Relaxed structures from a DFT study of Cl on O's site in amorphous InGaZnO4 (cooled at 3 K/ps)

They can include metastable forms and reference structures, such as a clean host or a free molecule. Learned potentials proposed many of the starting structures, and made any amorphous part.

A periodic cell (1 Cl, 24 Ga, 24 In, 95 O and 24 Zn atoms, charge +1), relaxed in r2SCAN:
168
Lattice="12.9457 0 0 0 12.9457 0 0 0 12.9457" pbc="T T T"
O 10.085 4.451 0.022
Zn 3.36 7.895 0.025
Zn 3.465 4.909 0.054
O 2.224 6.32 0.11
In 11.141 8.374 0.12
O 5.474 1.164 0.18
Zn 1.026 2.493 0.246
O 8.229 12.918 0.186
O 5.214 7.802 0.347
O 12.342 6.608 0.623
Ga 4.649 12.448 0.661
O 9.488 7.405 0.825
O 5.141 4.352 0.851
In 2.322 10.441 0.874
Ga 9.803 0.543 0.971
Ga 11.965 4.791 1.033
Zn 12.384 11.457 0.968
Zn 7.203 1.745 1.261
O 12.307 9.522 1.367
O 7.65 10.025 1.432
In 6.352 5.916 1.468
In 4.286 2.447 1.555
Ga 9.406 3.684 1.611
Zn 5.812 9.307 1.612
O 4.391 10.76 1.598
O 10.891 12.323 1.808
Ga 8.631 8.554 1.935
In 1.148 6.829 1.981
O 2.377 8.614 2.044
O 1.171 11.692 2.024
O 3.789 0.451 2.095
O 0.867 1.968 2.07
O 7.933 4.605 2.114
O 9.127 1.872 2.211
O 0.551 4.861 2.219
O 7.082 7.661 2.372
O 10.938 4.195 2.462
Zn 1.935 0.488 2.568
O 6.085 2.147 2.765
Ga 1.239 3.428 3.096
O 3.132 3.456 3.127
O 3.018 6.271 3.059
Ga 11.848 9.2 3.093
O 9.931 9.066 3.232
O 12.771 7.656 3.431
O 5.702 5.654 3.569
Ga 3.286 8.026 3.563
O 4.91 8.851 3.601
Zn 4.519 10.839 3.612
Zn 11.039 12.142 3.66
Ga 4.002 4.929 3.833
Ga 5.837 0.9 4.048
Zn 1.073 11.292 3.992
In 7.713 4.672 4.136
O 12.219 10.67 4.117
Zn 9.286 1.681 4.276
Zn 11.382 4.309 4.333
O 5.845 12.025 4.289
In 6.5 7.639 4.401
O 1.382 0.255 4.573
O 0.147 3.355 4.611
O 8.407 6.587 4.617
O 2.882 10.874 4.756
O 9.489 3.547 4.941
Ga 9.299 9.659 4.87
O 11.073 0.723 4.969
O 7.55 1.005 5.036
O 9.45 11.516 4.954
O 4.361 1.414 5.054
O 7.475 9.484 5.146
O 2.42 7.801 5.203
In 0.18 7.11 5.353
O 11.319 5.926 5.468
Zn 7.413 11.864 5.454
In 0.171 1.595 5.627
O 6.614 3.942 5.647
O 3.835 4.628 5.685
Ga 9.711 6.747 5.893
In 3.081 12.84 5.878
Ga 3.879 2.809 6.204
O 9.987 8.57 6.19
Ga 10.407 12.454 6.29
Zn 6.876 2.178 6.422
O 6.024 7.286 6.404
O 0.201 8.872 6.422
In 2.141 9.609 6.39
O 2.29 1.967 6.728
O 0.916 5.743 6.712
Ga 9.489 3.837 6.81
In 2.809 6.436 6.937
In 5.846 5.271 6.972
O 8.996 5.592 7.187
In 7.12 9.04 7.177
O 11.383 11.208 7.194
O 1.802 11.538 7.182
O 11.229 3.63 7.359
O 7.737 11.453 7.356
O 5.235 2.522 7.489
Zn 12.129 5.347 7.507
O 9.892 0.648 7.611
O 4.344 12.737 7.648
O 12.834 1.081 7.675
O 8.227 2.805 7.653
O 3.239 8.392 7.703
In 11.52 9.126 7.659
O 4.082 5.454 8.167
O 11.407 7.039 8.186
Zn 6.045 11.771 8.226
O 5.644 9.878 8.305
Zn 11.147 1.963 8.359
In 12.936 11.956 8.382
O 8.025 8.089 8.736
Zn 3.049 11.765 8.717
In 1.616 1.809 8.75
Ga 4.963 1.419 8.992
O 6.553 5.257 8.98
Ga 4.371 8.854 9.066
In 8.464 6.046 9.173
In 9.188 12.451 9.165
O 0.177 10.05 9.317
Ga 7.715 2.873 9.388
O 10.461 9.242 9.521
O 1.569 12.691 9.666
O 3.392 1.76 9.79
Ga 4.91 5.717 9.759
O 1.306 3.501 9.907
Cl 1.979 7.061 9.871
O 3.465 10.271 9.928
O 11.29 12.388 9.95
O 5.687 12.808 9.872
Ga 11.236 7.209 9.999
O 8.795 4.161 10.13
Ga 8.683 9.143 10.111
O 8.529 1.269 10.225
O 6.116 2.488 10.186
O 11.368 2.524 10.223
O 5.076 7.541 10.271
O 8.334 11.016 10.313
O 12.168 5.558 10.382
Zn 1.6 9.449 10.462
Ga 12.621 3.794 10.677
O 9.547 6.945 10.737
In 11.638 10.46 10.856
Zn 3.053 3.201 10.966
Zn 4.637 11.399 10.998
O 4.434 4.682 11.167
Zn 11.817 0.785 11.272
O 12.257 8.162 11.277
In 6.825 0.767 11.523
In 9.604 2.858 11.55
Ga 1.541 12.617 11.549
O 7.536 8.887 11.571
O 0.675 1.232 11.802
In 0.551 6.412 11.783
Ga 6.27 7.627 11.757
Zn 6.191 3.963 11.995
O 0.223 11.387 12.111
O 2.162 9.14 12.245
O 7.026 5.964 12.265
O 10.172 10.134 12.328
O 5.947 11.616 12.347
Zn 9.023 6.051 12.418
O 3.13 12.064 12.357
O 12.939 4.061 12.516
In 8.054 10.843 12.509
O 7.675 2.783 12.584
O 10.708 1.505 12.685
O 2.895 3.032 12.917

A periodic cell (1 Cl, 24 Ga, 24 In, 95 O and 24 Zn atoms, charge +1), relaxed in HSE06:
168
Lattice="12.9457 0 0 0 12.9457 0 0 0 12.9457" pbc="T T T"
O 10.07 4.455 0.025
Zn 3.474 4.912 0.028
O 2.218 6.314 0.123
Zn 3.346 7.894 0.061
In 11.141 8.386 0.122
O 5.479 1.165 0.176
O 8.241 12.899 0.157
Zn 1.041 2.505 0.251
O 5.213 7.825 0.337
O 12.35 6.613 0.64
Ga 4.644 12.455 0.653
O 5.144 4.364 0.848
O 9.494 7.419 0.802
In 2.335 10.445 0.886
Ga 9.792 0.543 0.964
Ga 11.972 4.797 1.042
Zn 12.383 11.456 0.982
Zn 7.193 1.766 1.261
O 12.287 9.523 1.371
O 7.65 9.998 1.399
In 4.28 2.453 1.545
In 6.368 5.9 1.477
Ga 9.409 3.685 1.612
Zn 5.806 9.311 1.603
O 4.381 10.771 1.595
O 10.897 12.352 1.815
Ga 8.63 8.543 1.928
In 1.156 6.816 2
O 2.383 8.601 2.05
O 1.181 11.679 2.029
O 3.77 0.469 2.059
O 0.878 1.977 2.074
O 7.934 4.59 2.134
O 9.116 1.874 2.2
O 0.545 4.863 2.244
O 7.093 7.638 2.369
O 10.938 4.197 2.457
Zn 1.927 0.485 2.569
O 6.058 2.144 2.757
Ga 1.242 3.426 3.106
O 3.132 3.465 3.116
O 3.008 6.27 3.097
Ga 11.845 9.193 3.092
O 9.931 9.057 3.221
O 12.791 7.667 3.441
O 5.705 5.647 3.569
Ga 3.287 8.024 3.576
O 4.911 8.844 3.588
Zn 4.51 10.832 3.615
Zn 11.021 12.128 3.668
Ga 4.006 4.924 3.839
Ga 5.828 0.9 4.041
Zn 1.07 11.293 3.995
In 7.724 4.685 4.146
O 12.218 10.662 4.108
O 5.864 12.026 4.21
Zn 9.272 1.683 4.277
Zn 11.392 4.306 4.33
In 6.506 7.635 4.387
O 1.374 0.249 4.585
O 0.143 3.322 4.613
O 8.412 6.582 4.627
O 2.882 10.88 4.778
O 9.49 3.547 4.94
Ga 9.305 9.64 4.865
O 11.056 0.703 4.999
O 7.533 1.012 5.027
O 9.457 11.495 4.963
O 4.349 1.385 5.053
O 7.492 9.438 5.11
O 2.429 7.822 5.221
In 0.175 7.137 5.36
Zn 7.397 11.84 5.396
O 11.332 5.932 5.458
In 0.151 1.57 5.623
O 6.664 3.983 5.686
O 3.862 4.598 5.684
Ga 9.724 6.749 5.888
In 3.061 12.84 5.896
Ga 3.884 2.785 6.204
O 10.036 8.562 6.162
Ga 10.393 12.428 6.315
Zn 6.891 2.199 6.423
O 6.008 7.308 6.377
O 0.208 8.877 6.441
In 2.138 9.617 6.402
O 2.294 1.953 6.731
O 0.919 5.759 6.689
Ga 9.488 3.842 6.806
In 5.812 5.311 6.943
In 2.78 6.47 6.961
O 9.04 5.598 7.196
In 7.091 9.083 7.155
O 11.397 11.203 7.213
O 1.791 11.535 7.19
O 7.644 11.345 7.257
O 11.225 3.629 7.353
O 5.239 2.489 7.474
Zn 12.125 5.351 7.482
O 4.33 12.722 7.647
O 9.891 0.6 7.657
O 12.837 1.075 7.671
O 8.26 2.784 7.661
O 3.204 8.405 7.731
In 11.52 9.124 7.665
O 4.071 5.49 8.154
O 11.445 7.049 8.197
Zn 6.034 11.744 8.223
O 5.625 9.851 8.334
Zn 11.154 1.969 8.353
In 12.941 11.953 8.393
In 1.618 1.806 8.74
O 8.046 8.107 8.678
Zn 3.036 11.763 8.724
O 6.54 5.288 8.939
Ga 4.967 1.401 8.979
In 8.443 6.058 9.148
Ga 4.351 8.847 9.088
O 0.179 10.065 9.344
In 9.275 12.493 9.284
Ga 7.722 2.864 9.384
O 10.469 9.248 9.523
Ga 4.909 5.723 9.745
O 1.559 12.704 9.67
O 3.395 1.76 9.76
O 1.295 3.474 9.909
Cl 1.986 7.063 9.909
O 3.459 10.276 9.94
O 5.697 12.802 9.864
Ga 11.24 7.196 10.001
O 11.323 12.395 9.991
O 8.759 4.17 10.135
Ga 8.678 9.154 10.062
O 6.124 2.466 10.163
O 11.36 2.542 10.23
O 8.536 1.283 10.258
O 5.073 7.534 10.279
O 8.345 11.026 10.29
O 12.188 5.564 10.408
Zn 1.611 9.457 10.482
Ga 12.625 3.798 10.689
O 9.543 6.923 10.697
In 11.648 10.452 10.866
Zn 3.064 3.185 10.952
Zn 4.64 11.408 11.001
O 4.443 4.676 11.144
Zn 11.83 0.823 11.303
O 12.241 8.152 11.289
In 6.817 0.77 11.526
O 7.535 8.894 11.522
In 9.591 2.881 11.554
Ga 1.534 12.609 11.554
O 0.687 1.223 11.83
In 0.546 6.428 11.806
Ga 6.27 7.64 11.761
Zn 6.196 3.979 11.998
O 0.218 11.389 12.118
O 7.022 5.983 12.282
O 2.168 9.155 12.269
O 10.179 10.142 12.322
O 5.951 11.622 12.349
Zn 9.024 6.062 12.398
O 3.128 12.066 12.352
O 12.929 4.059 12.529
In 8.056 10.832 12.492
O 7.666 2.787 12.579
O 10.678 1.521 12.683
O 2.908 3.038 12.906

A periodic cell (1 Cl, 24 Ga, 24 In, 95 O and 24 Zn atoms, charge -1), relaxed in r2SCAN:
168
Lattice="12.9457 0 0 0 12.9457 0 0 0 12.9457" pbc="T T T"
In 11.158 8.415 0.025
O 7.983 2.98 0.052
Zn 3.479 5.018 0.066
O 5.524 1.199 0.211
Zn 1.072 2.514 0.237
O 2.275 6.521 0.178
O 8.244 12.941 0.207
O 5.255 7.633 0.479
O 12.329 6.632 0.643
Ga 4.611 12.502 0.64
O 9.499 7.501 0.776
O 5.163 4.382 0.869
In 2.401 10.141 0.949
Zn 12.463 11.32 0.901
Ga 9.857 0.532 0.996
Ga 11.891 4.808 1.047
Zn 7.254 1.569 1.297
O 7.621 10.053 1.332
Ga 9.265 3.652 1.446
O 12.284 9.429 1.407
In 6.368 6.006 1.458
In 4.308 2.49 1.564
Zn 5.813 9.243 1.592
O 4.519 10.81 1.606
O 11.003 12.296 1.758
Ga 8.643 8.634 1.9
O 1.246 11.605 1.906
O 3.731 0.505 2.035
O 0.87 1.995 2.073
O 8.015 4.8 2.143
In 1.1 6.921 2.059
O 0.512 4.904 2.23
O 9.149 1.797 2.274
O 10.84 4.109 2.421
O 7.141 7.736 2.444
Zn 1.859 0.434 2.484
O 1.965 8.862 2.695
O 6.103 2.111 2.763
Ga 1.22 3.46 3.084
O 3.122 3.507 3.116
O 2.983 6.349 3.093
Ga 11.788 9.113 3.139
O 9.859 9.108 3.269
O 12.571 7.5 3.518
O 5.708 5.677 3.565
O 4.887 8.825 3.646
Zn 4.561 10.811 3.617
Zn 11.098 12.063 3.627
Ga 3.234 8.06 3.748
Ga 3.998 4.987 3.798
Zn 1.175 11.042 3.839
Ga 5.874 0.873 4.052
In 7.81 4.689 4.137
O 12.263 10.603 4.083
Zn 9.318 1.677 4.25
Zn 11.339 4.297 4.279
O 5.9 11.993 4.258
In 6.489 7.594 4.416
O 1.321 0.152 4.493
O 0.124 3.334 4.601
O 8.401 6.594 4.752
O 2.94 10.82 4.822
O 11.049 0.656 4.927
O 7.575 0.983 5.033
O 4.342 1.302 5.017
O 9.511 3.512 5.026
Ga 9.22 9.591 4.959
O 9.399 11.452 4.967
In 0.183 7.069 5.437
O 2.459 7.726 5.399
O 7.405 9.381 5.354
In 0.108 1.515 5.521
O 11.335 5.833 5.539
Zn 7.415 11.854 5.457
O 6.69 3.875 5.581
O 3.876 4.561 5.631
In 2.98 12.787 5.825
Ga 9.761 6.717 5.988
Ga 3.863 2.751 6.071
O 10.116 8.533 6.148
Ga 10.35 12.429 6.278
Zn 6.997 2.158 6.428
O 5.813 7.112 6.37
O 0.242 8.86 6.447
In 2.17 9.586 6.53
O 2.317 1.91 6.678
O 0.943 5.735 6.839
Ga 9.487 3.802 6.908
In 5.744 5.07 6.904
In 2.826 6.47 7.123
O 11.403 11.224 7.108
O 1.755 11.557 7.186
O 9.028 5.57 7.271
In 6.735 8.767 7.276
O 5.251 2.537 7.372
O 7.645 11.615 7.357
O 11.209 3.602 7.489
O 9.861 0.657 7.579
O 12.845 1.13 7.607
Zn 12.13 5.303 7.572
In 11.542 9.169 7.662
O 4.258 12.69 7.67
O 8.209 2.776 7.783
O 3.324 8.4 7.854
O 4.045 5.246 8.185
O 11.452 7.062 8.168
Zn 5.908 11.654 8.195
Zn 11.143 1.882 8.422
In 12.873 12.044 8.354
O 8.084 8.079 8.625
O 5.564 9.839 8.558
Ga 4.915 1.288 8.685
In 1.658 1.826 8.7
Zn 2.933 11.772 8.772
O 6.62 4.908 8.88
In 8.61 12.728 8.981
In 8.414 6.074 9.222
O 12.914 10.109 9.209
O 6.29 0.258 9.372
Ga 4.281 8.79 9.442
Ga 7.552 3.13 9.477
O 10.424 9.203 9.533
O 3.517 1.747 9.701
Ga 5.003 5.506 9.722
O 1.502 12.81 9.687
O 5.514 7.248 9.878
O 3.044 10.305 9.947
O 11.371 12.576 9.906
O 1.37 3.384 9.999
Ga 11.293 7.226 9.979
Ga 8.621 9.208 10
Cl 2.103 7.264 10.112
O 8.825 4.252 10.208
O 8.511 1.434 10.338
O 11.423 2.549 10.258
O 12.326 5.579 10.292
O 8.473 11.1 10.265
O 6.176 2.745 10.648
Zn 1.242 9.593 10.567
Ga 12.673 3.813 10.668
O 9.629 6.925 10.722
In 11.392 10.666 10.725
Zn 3.222 3.135 10.976
O 4.295 4.772 11.19
Zn 11.837 0.843 11.322
O 12.376 8.156 11.252
O 4.626 8.953 11.348
Zn 4.418 10.865 11.35
In 6.739 0.795 11.462
In 9.644 2.892 11.548
O 7.579 8.901 11.501
Ga 1.55 12.506 11.563
Ga 6.15 7.732 11.666
In 0.572 6.331 11.869
O 0.38 11.035 11.917
O 0.621 0.986 12.128
O 5.94 11.773 12.107
Zn 6.33 4.026 12.164
O 7.043 6.004 12.231
Zn 9.022 6.099 12.404
O 10.23 10.262 12.384
In 8.034 10.888 12.425
O 3.166 12.065 12.352
O 0.045 4.111 12.515
O 10.726 1.555 12.73
Zn 3.428 8.125 12.723
O 2.918 3.092 12.923
O 10.19 4.558 12.924

A periodic cell (1 Cl, 24 Ga, 24 In, 95 O and 24 Zn atoms, charge -1), relaxed in HSE06:
168
Lattice="12.9457 0 0 0 12.9457 0 0 0 12.9457" pbc="T T T"
Zn 3.484 5.008 0.036
In 11.157 8.426 0.033
O 7.992 2.981 0.057
O 5.528 1.198 0.202
Zn 1.081 2.514 0.231
O 2.268 6.509 0.181
O 8.249 12.931 0.215
O 5.266 7.635 0.474
Ga 4.608 12.508 0.637
O 12.336 6.634 0.662
O 9.507 7.512 0.772
O 5.169 4.388 0.855
Zn 12.472 11.323 0.917
Ga 9.856 0.535 0.994
Ga 11.889 4.812 1.05
In 2.41 10.13 0.971
Zn 7.259 1.562 1.29
O 7.631 10.038 1.313
Ga 9.265 3.657 1.445
O 12.257 9.439 1.416
In 4.314 2.492 1.543
In 6.367 6.006 1.458
Zn 5.818 9.251 1.577
O 4.521 10.818 1.613
O 11.005 12.311 1.764
Ga 8.644 8.628 1.903
O 1.259 11.595 1.916
O 3.73 0.52 2.014
O 0.878 1.996 2.067
In 1.112 6.899 2.07
O 8.006 4.791 2.151
O 0.504 4.9 2.246
O 9.157 1.804 2.268
O 10.835 4.123 2.418
O 7.144 7.731 2.446
Zn 1.866 0.435 2.477
O 6.088 2.086 2.748
O 1.98 8.823 2.682
Ga 1.225 3.453 3.08
O 3.125 3.508 3.087
O 2.968 6.333 3.141
Ga 11.784 9.106 3.144
O 9.854 9.101 3.28
O 12.592 7.51 3.527
O 5.707 5.678 3.557
Zn 4.568 10.799 3.631
Zn 11.071 12.047 3.631
O 4.881 8.814 3.659
Ga 4.005 4.97 3.797
Ga 3.232 8.047 3.766
Zn 1.159 11.072 3.853
Ga 5.867 0.86 4.041
In 7.825 4.71 4.139
O 12.256 10.598 4.08
Zn 9.315 1.689 4.244
O 5.922 11.985 4.239
Zn 11.353 4.297 4.276
In 6.489 7.594 4.407
O 1.319 0.154 4.501
O 0.126 3.303 4.595
O 8.405 6.601 4.759
O 2.931 10.825 4.834
O 11.041 0.642 4.942
O 7.566 1 5.018
O 4.336 1.266 5.013
O 9.515 3.522 5.024
Ga 9.217 9.579 4.972
O 9.404 11.438 4.987
In 0.185 7.088 5.44
O 2.464 7.746 5.425
O 7.413 9.355 5.378
Zn 7.431 11.881 5.448
In 0.091 1.495 5.514
O 11.345 5.848 5.53
O 6.74 3.911 5.605
O 3.911 4.502 5.61
In 2.965 12.781 5.834
Ga 9.77 6.72 5.984
Ga 3.869 2.714 6.065
O 10.126 8.53 6.156
O 5.812 7.102 6.349
Ga 10.354 12.419 6.299
Zn 7.009 2.177 6.423
O 0.245 8.858 6.463
In 2.16 9.599 6.531
O 2.328 1.887 6.685
O 0.942 5.751 6.828
Ga 9.482 3.81 6.903
In 5.71 5.073 6.879
O 11.418 11.217 7.116
In 2.78 6.523 7.18
O 1.744 11.556 7.189
O 9.058 5.58 7.278
In 6.731 8.718 7.275
O 5.256 2.512 7.358
O 7.64 11.684 7.352
O 11.201 3.609 7.484
O 9.878 0.633 7.612
O 12.848 1.126 7.596
Zn 12.122 5.312 7.555
In 11.548 9.168 7.674
O 4.256 12.671 7.658
O 8.222 2.774 7.79
O 3.288 8.429 7.885
O 4.036 5.29 8.16
O 11.477 7.072 8.182
Zn 5.913 11.644 8.187
Zn 11.149 1.895 8.418
In 12.866 12.045 8.368
O 5.567 9.822 8.515
O 8.075 8.072 8.633
Ga 4.902 1.266 8.662
In 1.651 1.822 8.69
Zn 2.919 11.783 8.77
O 6.607 4.915 8.851
In 8.59 12.736 8.987
In 8.407 6.064 9.211
O 12.918 10.111 9.218
O 6.259 0.249 9.387
Ga 4.295 8.81 9.446
Ga 7.539 3.129 9.472
O 10.421 9.21 9.53
O 3.51 1.753 9.666
Ga 5.001 5.514 9.702
O 1.496 12.818 9.686
O 5.509 7.25 9.882
O 3.073 10.327 9.95
O 11.4 12.557 9.926
O 1.349 3.362 9.987
Ga 11.292 7.214 9.986
Ga 8.622 9.214 9.993
Cl 2.089 7.299 10.147
O 8.795 4.249 10.217
O 8.486 1.428 10.342
O 11.411 2.565 10.263
O 12.343 5.583 10.311
O 8.457 11.103 10.256
Zn 1.273 9.627 10.563
O 6.177 2.754 10.654
Ga 12.671 3.816 10.679
O 9.624 6.901 10.696
In 11.405 10.652 10.726
Zn 3.222 3.132 10.953
O 4.266 4.783 11.15
Zn 11.837 0.857 11.321
O 12.344 8.142 11.269
O 4.639 8.954 11.343
Zn 4.42 10.861 11.381
In 6.718 0.795 11.454
In 9.628 2.892 11.546
O 7.585 8.902 11.492
Ga 1.551 12.509 11.565
Ga 6.158 7.734 11.665
In 0.558 6.343 11.888
O 0.391 11.036 11.916
O 0.62 0.981 12.131
O 5.95 11.778 12.118
Zn 6.357 4.027 12.17
O 7.046 6.011 12.242
O 3.175 12.091 12.339
Zn 9.029 6.107 12.398
O 10.231 10.258 12.364
In 8.04 10.891 12.418
O 0.043 4.115 12.522
O 10.702 1.552 12.715
Zn 3.43 8.116 12.717
O 2.929 3.084 12.906
O 10.188 4.555 12.924

A periodic cell (24 Ga, 24 In, 96 O and 24 Zn atoms), relaxed in r2SCAN:
168
Lattice="12.9457 0 0 0 12.9457 0 0 0 12.9457" pbc="T T T"
O 2.244 6.297 0.007
Zn 3.383 7.878 0.035
In 11.21 8.414 0.04
O 7.947 2.967 0.063
O 5.537 1.125 0.247
Zn 1.091 2.58 0.213
O 8.234 12.905 0.207
O 5.229 7.858 0.361
O 12.326 6.613 0.616
O 9.517 7.502 0.74
Ga 4.642 12.438 0.737
O 5.22 4.332 0.801
In 2.33 10.415 0.892
Zn 12.386 11.407 0.919
Ga 9.82 0.559 0.992
Ga 11.872 4.775 0.994
Zn 7.229 1.592 1.333
O 12.322 9.491 1.382
O 7.666 10.01 1.428
Ga 9.257 3.621 1.463
In 6.423 5.873 1.487
In 4.331 2.46 1.567
Zn 5.824 9.315 1.654
O 4.373 10.763 1.663
O 10.913 12.296 1.772
Ga 8.651 8.544 1.942
O 0.869 1.996 2.018
In 1.121 6.82 1.971
O 2.399 8.578 2.009
O 1.154 11.674 2.008
O 3.746 0.484 2.086
O 8.046 4.746 2.234
O 0.498 4.856 2.164
O 9.122 1.788 2.292
O 10.867 4.04 2.362
O 7.109 7.644 2.389
Zn 1.887 0.492 2.531
O 6.096 2.136 2.803
Ga 1.219 3.441 3.062
O 3.118 3.484 3.089
O 2.951 6.285 3.098
Ga 11.841 9.183 3.115
O 9.92 9.044 3.266
O 12.849 7.692 3.471
O 5.68 5.624 3.552
Ga 3.277 8.043 3.572
O 4.917 8.849 3.591
Zn 11.037 12.155 3.634
Zn 4.531 10.846 3.676
Ga 3.979 4.944 3.82
Zn 1.054 11.296 3.996
O 12.199 10.682 4.094
Ga 5.894 0.964 4.167
Zn 11.348 4.316 4.204
In 7.756 4.619 4.23
Zn 9.322 1.695 4.297
O 5.837 12.061 4.343
In 6.453 7.556 4.406
O 1.35 0.267 4.548
O 0.129 3.377 4.566
O 8.332 6.56 4.754
O 2.862 10.881 4.784
Ga 9.247 9.647 4.904
O 11.095 0.709 4.959
O 9.569 3.551 5.015
O 9.414 11.502 4.992
O 7.607 1 5.085
O 4.359 1.433 5.093
O 7.432 9.386 5.184
O 11.264 5.947 5.292
O 2.528 7.886 5.263
In 0.087 7.077 5.418
Zn 7.408 11.882 5.496
In 0.169 1.644 5.628
O 6.606 3.815 5.658
O 3.795 4.664 5.666
In 3.047 12.854 5.85
Ga 9.745 6.79 5.9
Ga 3.839 2.834 6.202
O 10.045 8.6 6.181
O 0.181 8.923 6.324
Ga 10.433 12.46 6.282
O 5.796 7.155 6.377
In 2.11 9.625 6.467
Zn 7.112 2.166 6.615
O 2.239 1.979 6.665
O 0.955 5.765 6.735
Ga 9.733 3.964 6.86
In 2.859 6.491 6.866
In 5.692 5.057 7.023
In 6.886 8.886 7.163
O 11.448 11.248 7.157
O 1.807 11.565 7.223
O 9.212 5.694 7.291
O 7.586 11.304 7.373
O 11.434 3.668 7.468
O 9.844 0.654 7.572
O 5.046 2.866 7.582
In 11.558 9.203 7.635
O 4.293 12.802 7.622
O 12.849 1.122 7.673
O 8.429 3.101 7.772
Zn 12.39 5.342 7.875
O 2.834 8.322 8.011
O 11.587 7.138 8.133
O 5.343 9.812 8.146
Zn 5.856 11.71 8.191
O 6.903 1.082 8.26
O 3.928 5.515 8.254
Zn 11.128 1.914 8.386
In 12.939 12.037 8.4
In 1.714 1.799 8.712
O 7.931 8.074 8.722
Zn 3.055 11.834 8.77
Ga 5.1 1.382 8.859
In 8.549 12.65 8.877
O 6.467 5.404 8.952
In 8.422 5.956 9.201
Ga 4.148 8.883 9.154
O 0.043 10.106 9.328
Ga 7.673 2.665 9.399
O 10.416 9.19 9.542
O 3.517 1.693 9.721
O 1.577 12.741 9.71
Ga 4.861 5.801 9.768
O 1.412 3.419 9.935
Ga 11.265 7.302 9.914
O 11.403 12.578 9.894
Ga 8.583 9.256 9.96
O 3.324 10.328 10.009
O 5.545 12.634 9.966
O 12.495 5.562 10.074
O 11.345 2.611 10.228
O 8.472 4.124 10.332
O 8.439 11.109 10.282
O 8.558 1.25 10.409
O 4.921 7.613 10.367
O 6.143 2.497 10.505
Ga 12.709 3.767 10.605
O 9.678 6.764 10.659
Zn 1.319 9.734 10.697
In 11.39 10.699 10.738
Zn 3.275 3.116 10.921
Zn 4.557 11.36 11.101
O 4.427 4.736 11.151
O 12.382 8.071 11.22
Zn 11.791 0.874 11.292
In 6.739 0.623 11.526
O 7.543 8.924 11.487
In 9.603 2.895 11.564
Ga 1.523 12.64 11.586
In 0.526 6.313 11.796
Ga 6.263 7.676 11.767
O 0.636 1.214 11.914
Zn 6.372 3.954 11.938
O 0.268 11.276 12.028
O 2.148 9.082 12.243
O 7.051 6.028 12.268
O 0.016 4.148 12.436
Zn 9.054 6.094 12.394
O 10.223 10.209 12.364
O 5.927 11.548 12.434
O 3.094 12.056 12.433
In 8.075 10.836 12.513
O 10.719 1.566 12.734
O 2.969 3.016 12.88
O 10.163 4.548 12.911
Zn 3.543 4.899 12.941
